Relaxed structures: Mn2Rh3Ge

Hydrostatic pressure was applied to Mn2Rh3Ge. The atoms and the lattice relaxed at each pressure.

Mn2Rh3Ge (P-3m1), spin-polarized, relaxed in rVV10 (our DFT code):
{"group": "P-3m1", "cell": {"a": 4.318, "c": 5.307}, "sites": [["Ge", "1b", 0, 0, 0.5], ["Mn", "2d", "1/3", "2/3", 0.1612], ["Rh", "1a", 0, 0, 0], ["Rh", "2d", "1/3", "2/3", 0.6635]]}

Mn2Rh3Ge (P-3m1), at 3 GPa, spin-polarized, relaxed in PBEsol (VASP):
{"group": "P-3m1", "cell": {"a": 4.216, "c": 5.176}, "sites": [["Ge", "1b", 0, 0, 0.5], ["Mn", "2d", "1/3", "2/3", 0.1614], ["Rh", "1a", 0, 0, 0], ["Rh", "2d", "1/3", "2/3", 0.663]]}

Mn2Rh3Ge (P-3m1), at 3 GPa, spin-polarized, relaxed in rVV10 (our DFT code):
{"group": "P-3m1", "cell": {"a": 4.296, "c": 5.279}, "sites": [["Ge", "1b", 0, 0, 0.5], ["Mn", "2d", "1/3", "2/3", 0.1615], ["Rh", "1a", 0, 0, 0], ["Rh", "2d", "1/3", "2/3", 0.6636]]}

Mn2Rh3Ge (P-3m1), at 3 GPa, spin-polarized, relaxed in r2SCAN (our DFT code) (doubtful: differences from other cells or methods may come from unequal k-meshes, smearings or other settings):
{"group": "P-3m1", "cell": {"a": 4.247, "c": 5.22}, "sites": [["Ge", "1b", 0, 0, 0.5], ["Mn", "2d", "1/3", "2/3", 0.161], ["Rh", "1a", 0, 0, 0], ["Rh", "2d", "1/3", "2/3", 0.6609]]}

Mn2Rh3Ge (P-3m1), at 6 GPa, spin-polarized, relaxed in PBEsol (VASP):
{"group": "P-3m1", "cell": {"a": 4.199, "c": 5.154}, "sites": [["Ge", "1b", 0, 0, 0.5], ["Mn", "2d", "1/3", "2/3", 0.1616], ["Rh", "1a", 0, 0, 0], ["Rh", "2d", "1/3", "2/3", 0.6633]]}

Mn2Rh3Ge (P-3m1), at 6 GPa, spin-polarized, relaxed in rVV10 (our DFT code):
{"group": "P-3m1", "cell": {"a": 4.276, "c": 5.253}, "sites": [["Ge", "1b", 0, 0, 0.5], ["Mn", "2d", "1/3", "2/3", 0.1618], ["Rh", "1a", 0, 0, 0], ["Rh", "2d", "1/3", "2/3", 0.6638]]}

Mn2Rh3Ge (P-3m1), at 9 GPa, spin-polarized, relaxed in PBEsol (VASP):
{"group": "P-3m1", "cell": {"a": 4.182, "c": 5.133}, "sites": [["Ge", "1b", 0, 0, 0.5], ["Mn", "2d", "1/3", "2/3", 0.1617], ["Rh", "1a", 0, 0, 0], ["Rh", "2d", "1/3", "2/3", 0.6634]]}

Mn2Rh3Ge (P-3m1), at 9 GPa, spin-polarized, relaxed in rVV10 (our DFT code) (doubtful: differences from other cells or methods may come from unequal k-meshes, smearings or other settings):
{"group": "P-3m1", "cell": {"a": 4.256, "c": 5.228}, "sites": [["Ge", "1b", 0, 0, 0.5], ["Mn", "2d", "1/3", "2/3", 0.162], ["Rh", "1a", 0, 0, 0], ["Rh", "2d", "1/3", "2/3", 0.6639]]}

Mn2Rh3Ge (P-3m1), at 9 GPa, spin-polarized, relaxed in r2SCAN (our DFT code) (doubtful: differences from other cells or methods may come from unequal k-meshes, smearings or other settings):
{"group": "P-3m1", "cell": {"a": 4.21, "c": 5.173}, "sites": [["Ge", "1b", 0, 0, 0.5], ["Mn", "2d", "1/3", "2/3", 0.1617], ["Rh", "1a", 0, 0, 0], ["Rh", "2d", "1/3", "2/3", 0.6617]]}
